Relaxed surfaces of RhMg4LiF12 (I41md)

Miller indices refer to the conventional cell with roughly a = 6.5 Å, c = 18.4 Å. A slab's termination, or an adsorbate's site, needn't be the most stable one. Unless it was free, the lattice is the bulk crystal's, which may come from another functional.

A (100) slab (72 F, 6 Li, 24 Mg and 6 Rh atoms), relaxed in r2SCAN:
108
Lattice="6.5778 0 0 0 18.2919 0 0 0 24.8356" pbc="T T F"
F 0 13.749 7.138
F 3.289 10.644 7.829
F 3.289 16.787 7.844
F 3.289 1.517 7.896
F 3.289 7.644 7.862
F 3.289 13.796 7.853
F 1.351 5.959 8.948
F 5.227 5.959 8.948
F 1.222 0.047 9.048
F 5.356 0.047 9.048
F 1.245 3.095 9.037
F 5.333 3.095 9.037
F 1.289 9.168 9.023
F 5.289 9.168 9.023
F 1.264 12.134 8.989
F 5.314 12.134 8.989
Mg 3.289 12.325 8.978
Rh 0 13.721 9.021
Mg 3.289 15.3 9.029
Mg 3.289 18.286 9.014
Mg 0 1.579 9.132
Mg 3.289 6.16 9.131
Rh 3.289 9.185 9.082
F 1.235 15.299 9.066
F 5.343 15.299 9.066
Li 3.289 2.72 9.163
Mg 0 4.575 9.211
Mg 0 16.827 9.187
Li 0 7.557 9.261
Mg 0 10.651 9.269
F 3.289 4.637 10.429
F 3.289 7.623 10.442
F 3.289 10.733 10.354
F 3.289 13.724 10.384
F 3.289 16.784 10.37
F 3.289 1.447 10.515
F 0 1.573 11.149
F 0 7.611 11.133
F 0 10.595 11.119
F 0 13.677 11.059
F 0 4.632 11.162
F 0 16.776 11.151
Mg 3.289 1.372 12.418
Mg 0 3.119 12.418
F 1.999 3.087 12.418
F 4.579 3.087 12.418
Rh 3.289 4.6 12.418
F 2.022 6.139 12.418
F 4.556 6.139 12.418
Mg 0 6.178 12.418
Mg 3.289 7.759 12.418
Mg 0 9.189 12.418
F 2.01 9.187 12.418
F 4.568 9.187 12.418
Mg 3.289 10.794 12.418
Li 0 12.165 12.418
F 2 12.199 12.418
F 4.578 12.199 12.418
Mg 3.289 13.747 12.418
Mg 0 15.06 12.418
F 1.931 15.181 12.418
F 4.647 15.181 12.418
Li 3.289 16.565 12.418
Rh 0 18.282 12.418
F 1.949 18.265 12.418
F 4.629 18.265 12.418
F 0 1.573 13.687
F 0 4.632 13.673
F 0 7.611 13.703
F 0 10.595 13.716
F 0 16.776 13.684
F 0 13.677 13.777
F 3.289 1.447 14.32
F 3.289 4.637 14.407
F 3.289 7.623 14.393
F 3.289 10.733 14.481
F 3.289 13.724 14.451
F 3.289 16.784 14.465
Mg 0 4.575 15.624
Li 0 7.557 15.575
Mg 0 10.651 15.567
Mg 0 16.827 15.649
Mg 0 1.579 15.704
Li 3.289 2.72 15.673
Mg 3.289 6.16 15.705
F 1.222 0.047 15.788
F 5.356 0.047 15.788
F 1.245 3.095 15.798
F 5.333 3.095 15.798
F 1.289 9.168 15.813
Rh 3.289 9.185 15.754
F 5.289 9.168 15.813
F 1.264 12.134 15.846
F 5.314 12.134 15.846
Rh 0 13.721 15.814
F 1.235 15.299 15.769
Mg 3.289 15.3 15.807
F 5.343 15.299 15.769
Mg 3.289 18.286 15.821
F 1.351 5.959 15.887
F 5.227 5.959 15.887
Mg 3.289 12.325 15.858
F 3.289 1.517 16.94
F 3.289 7.644 16.973
F 3.289 10.644 17.006
F 3.289 13.796 16.982
F 3.289 16.787 16.992
F 0 13.749 17.697

A (100) slab with CO added as an adsorbate (1 C, 72 F, 6 Li, 24 Mg, 1 O and 6 Rh atoms), relaxed in r2SCAN with the first 72 atoms held:
110
Lattice="6.5778 0 0 0 18.2919 0 0 0 24.8356" pbc="T T F"
F 0 13.749 5.888
F 3.289 1.517 6.646
F 3.289 7.644 6.612
F 3.289 10.644 6.579
F 3.289 13.796 6.603
F 3.289 16.787 6.594
F 1.351 5.959 7.698
F 5.227 5.959 7.698
F 1.264 12.134 7.739
F 5.314 12.134 7.739
Mg 3.289 12.325 7.728
F 1.222 0.047 7.798
F 5.356 0.047 7.798
F 1.245 3.095 7.787
F 5.333 3.095 7.787
F 1.289 9.168 7.773
Rh 3.289 9.185 7.832
F 5.289 9.168 7.773
Rh 0 13.721 7.771
F 1.235 15.299 7.816
Mg 3.289 15.3 7.779
F 5.343 15.299 7.816
Mg 3.289 18.286 7.764
Mg 0 1.579 7.882
Li 3.289 2.72 7.913
Mg 3.289 6.16 7.881
Mg 0 16.827 7.937
Mg 0 4.575 7.961
Li 0 7.557 8.011
Mg 0 10.651 8.019
F 3.289 10.733 9.104
F 3.289 13.724 9.134
F 3.289 16.784 9.12
F 3.289 4.637 9.179
F 3.289 7.623 9.192
F 3.289 1.447 9.265
F 0 13.677 9.809
F 0 1.573 9.899
F 0 4.632 9.912
F 0 7.611 9.883
F 0 10.595 9.869
F 0 16.776 9.901
Mg 3.289 1.372 11.168
Mg 0 3.119 11.168
F 1.999 3.087 11.168
F 4.579 3.087 11.168
Rh 3.289 4.6 11.168
F 2.022 6.139 11.168
F 4.556 6.139 11.168
Mg 0 6.178 11.168
Mg 3.289 7.759 11.168
Mg 0 9.189 11.168
F 2.01 9.187 11.168
F 4.568 9.187 11.168
Mg 3.289 10.794 11.168
Li 0 12.165 11.168
F 2 12.199 11.168
F 4.578 12.199 11.168
Mg 3.289 13.747 11.168
Mg 0 15.06 11.168
F 1.931 15.181 11.168
F 4.647 15.181 11.168
Li 3.289 16.565 11.168
Rh 0 18.282 11.168
F 1.949 18.265 11.168
F 4.629 18.265 11.168
F 0 1.573 12.437
F 0 4.632 12.423
F 0 16.776 12.434
F 0 7.611 12.453
F 0 10.595 12.466
F 0 13.677 12.527
F 3.294 1.461 13.07
F 3.289 7.631 13.146
F 3.289 4.642 13.157
F 3.291 10.737 13.236
F 3.293 13.709 13.194
F 3.294 16.792 13.201
Li 0 7.561 14.323
Mg 0.001 10.656 14.316
Mg 0 1.585 14.436
Li 3.288 2.717 14.435
Mg 0 4.58 14.374
F 1.25 15.279 14.434
F 5.334 15.283 14.447
F 1.234 0.072 14.504
F 5.348 0.067 14.517
Mg 3.289 6.163 14.452
Rh 3.29 9.189 14.507
Rh 0.003 13.73 14.545
Mg 3.292 15.3 14.515
Mg 0.006 16.834 14.474
Mg 3.29 -0.001 14.551
F 1.246 3.102 14.555
F 5.331 3.102 14.556
F 1.35 5.966 14.637
F 5.227 5.966 14.637
F 1.289 9.174 14.566
F 5.29 9.174 14.567
F 1.266 12.138 14.609
F 5.316 12.138 14.617
Mg 3.291 12.328 14.612
F 3.288 1.503 15.701
F 3.289 7.647 15.726
F 3.289 13.814 15.725
F 3.278 16.778 15.729
F 3.289 10.648 15.763
F 0.008 13.829 16.435
C 0.05 16.592 16.831
O 0.079 16.521 17.948

A (100) slab with CO added as an adsorbate (1 C, 72 F, 6 Li, 24 Mg, 1 O and 6 Rh atoms), relaxed in r2SCAN with the first 72 atoms held:
110
Lattice="6.5778 0 0 0 18.2919 0 0 0 24.8356" pbc="T T F"
F 0 13.749 5.888
F 3.289 1.517 6.646
F 3.289 7.644 6.612
F 3.289 10.644 6.579
F 3.289 13.796 6.603
F 3.289 16.787 6.594
F 1.351 5.959 7.698
F 5.227 5.959 7.698
F 1.264 12.134 7.739
F 5.314 12.134 7.739
Mg 3.289 12.325 7.728
F 1.222 0.047 7.798
F 5.356 0.047 7.798
F 1.245 3.095 7.787
F 5.333 3.095 7.787
F 1.289 9.168 7.773
Rh 3.289 9.185 7.832
F 5.289 9.168 7.773
Rh 0 13.721 7.771
F 1.235 15.299 7.816
Mg 3.289 15.3 7.779
F 5.343 15.299 7.816
Mg 3.289 18.286 7.764
Mg 0 1.579 7.882
Li 3.289 2.72 7.913
Mg 3.289 6.16 7.881
Mg 0 16.827 7.937
Mg 0 4.575 7.961
Li 0 7.557 8.011
Mg 0 10.651 8.019
F 3.289 10.733 9.104
F 3.289 13.724 9.134
F 3.289 16.784 9.12
F 3.289 4.637 9.179
F 3.289 7.623 9.192
F 3.289 1.447 9.265
F 0 13.677 9.809
F 0 1.573 9.899
F 0 4.632 9.912
F 0 7.611 9.883
F 0 10.595 9.869
F 0 16.776 9.901
Mg 3.289 1.372 11.168
Mg 0 3.119 11.168
F 1.999 3.087 11.168
F 4.579 3.087 11.168
Rh 3.289 4.6 11.168
F 2.022 6.139 11.168
F 4.556 6.139 11.168
Mg 0 6.178 11.168
Mg 3.289 7.759 11.168
Mg 0 9.189 11.168
F 2.01 9.187 11.168
F 4.568 9.187 11.168
Mg 3.289 10.794 11.168
Li 0 12.165 11.168
F 2 12.199 11.168
F 4.578 12.199 11.168
Mg 3.289 13.747 11.168
Mg 0 15.06 11.168
F 1.931 15.181 11.168
F 4.647 15.181 11.168
Li 3.289 16.565 11.168
Rh 0 18.282 11.168
F 1.949 18.265 11.168
F 4.629 18.265 11.168
F 0 1.573 12.437
F 0 4.632 12.423
F 0 16.776 12.434
F 0 7.611 12.453
F 0 10.595 12.466
F 0 13.677 12.527
F 3.29 1.448 13.068
F 3.289 4.619 13.156
F 3.289 7.597 13.165
F 3.289 10.725 13.228
F 3.289 13.732 13.201
F 3.289 16.8 13.225
Li 0.001 7.555 14.315
Mg 0 10.648 14.316
Mg 0 1.596 14.45
Li 3.288 2.759 14.364
Mg 0.001 4.602 14.358
Mg 0 16.837 14.398
F 1.221 0.063 14.548
F 5.356 0.063 14.549
Mg 3.29 6.108 14.527
Rh 3.289 9.174 14.505
F 1.235 15.309 14.522
F 5.343 15.309 14.522
Mg 3.289 0.019 14.579
F 1.242 3.114 14.557
F 5.337 3.115 14.561
F 1.325 5.995 14.617
F 5.254 5.996 14.616
F 1.289 9.169 14.566
F 5.289 9.169 14.566
F 1.262 12.141 14.595
F 5.316 12.141 14.595
Mg 3.289 12.325 14.603
Rh 0 13.728 14.564
Mg 3.289 15.311 14.562
F 3.288 1.576 15.675
F 3.289 7.652 15.745
F 3.289 10.647 15.749
F 3.289 13.801 15.729
F 3.289 16.808 15.748
F 0.001 13.762 16.448
C 3.301 4.668 16.508
O 3.315 4.254 17.548

A (100) slab with CO added as an adsorbate (1 C, 72 F, 6 Li, 24 Mg, 1 O and 6 Rh atoms), relaxed in r2SCAN with the first 72 atoms held:
110
Lattice="6.5778 0 0 0 18.2919 0 0 0 24.8356" pbc="T T F"
F 0 13.749 5.888
F 3.289 1.517 6.646
F 3.289 7.644 6.612
F 3.289 10.644 6.579
F 3.289 13.796 6.603
F 3.289 16.787 6.594
F 1.351 5.959 7.698
F 5.227 5.959 7.698
F 1.264 12.134 7.739
F 5.314 12.134 7.739
Mg 3.289 12.325 7.728
F 1.222 0.047 7.798
F 5.356 0.047 7.798
F 1.245 3.095 7.787
F 5.333 3.095 7.787
F 1.289 9.168 7.773
Rh 3.289 9.185 7.832
F 5.289 9.168 7.773
Rh 0 13.721 7.771
F 1.235 15.299 7.816
Mg 3.289 15.3 7.779
F 5.343 15.299 7.816
Mg 3.289 18.286 7.764
Mg 0 1.579 7.882
Li 3.289 2.72 7.913
Mg 3.289 6.16 7.881
Mg 0 16.827 7.937
Mg 0 4.575 7.961
Li 0 7.557 8.011
Mg 0 10.651 8.019
F 3.289 10.733 9.104
F 3.289 13.724 9.134
F 3.289 16.784 9.12
F 3.289 4.637 9.179
F 3.289 7.623 9.192
F 3.289 1.447 9.265
F 0 13.677 9.809
F 0 1.573 9.899
F 0 4.632 9.912
F 0 7.611 9.883
F 0 10.595 9.869
F 0 16.776 9.901
Mg 3.289 1.372 11.168
Mg 0 3.119 11.168
F 1.999 3.087 11.168
F 4.579 3.087 11.168
Rh 3.289 4.6 11.168
F 2.022 6.139 11.168
F 4.556 6.139 11.168
Mg 0 6.178 11.168
Mg 3.289 7.759 11.168
Mg 0 9.189 11.168
F 2.01 9.187 11.168
F 4.568 9.187 11.168
Mg 3.289 10.794 11.168
Li 0 12.165 11.168
F 2 12.199 11.168
F 4.578 12.199 11.168
Mg 3.289 13.747 11.168
Mg 0 15.06 11.168
F 1.931 15.181 11.168
F 4.647 15.181 11.168
Li 3.289 16.565 11.168
Rh 0 18.282 11.168
F 1.949 18.265 11.168
F 4.629 18.265 11.168
F 0 1.573 12.437
F 0 4.632 12.423
F 0 16.776 12.434
F 0 7.611 12.453
F 0 10.595 12.466
F 0 13.677 12.527
F 3.286 1.457 13.07
F 3.288 7.625 13.144
F 3.287 4.638 13.157
F 3.288 10.731 13.233
F 3.288 13.711 13.197
F 3.287 16.784 13.204
Li 0 7.556 14.325
Mg 6.577 10.646 14.316
Mg 6.576 1.581 14.44
Li 3.287 2.714 14.433
Mg 6.577 4.576 14.374
Mg 6.576 16.834 14.447
F 1.229 0.062 14.507
F 5.345 0.062 14.503
F 5.33 3.098 14.549
Mg 3.288 6.159 14.453
Rh 3.288 9.183 14.505
F 1.239 15.279 14.472
Mg 3.288 15.297 14.526
F 5.335 15.278 14.469
F 1.244 3.098 14.558
F 1.35 5.962 14.637
F 5.226 5.961 14.636
F 1.288 9.166 14.565
F 5.288 9.166 14.565
F 1.264 12.128 14.601
F 5.311 12.128 14.6
Mg 3.288 12.323 14.61
Rh 6.577 13.715 14.551
Mg 3.287 18.286 14.554
F 3.289 1.503 15.698
F 3.288 7.643 15.725
F 3.287 13.805 15.728
F 3.289 16.777 15.731
F 3.288 10.642 15.76
F 6.576 13.739 16.443
O 6.564 16.687 16.649
C 6.55 16.269 17.703
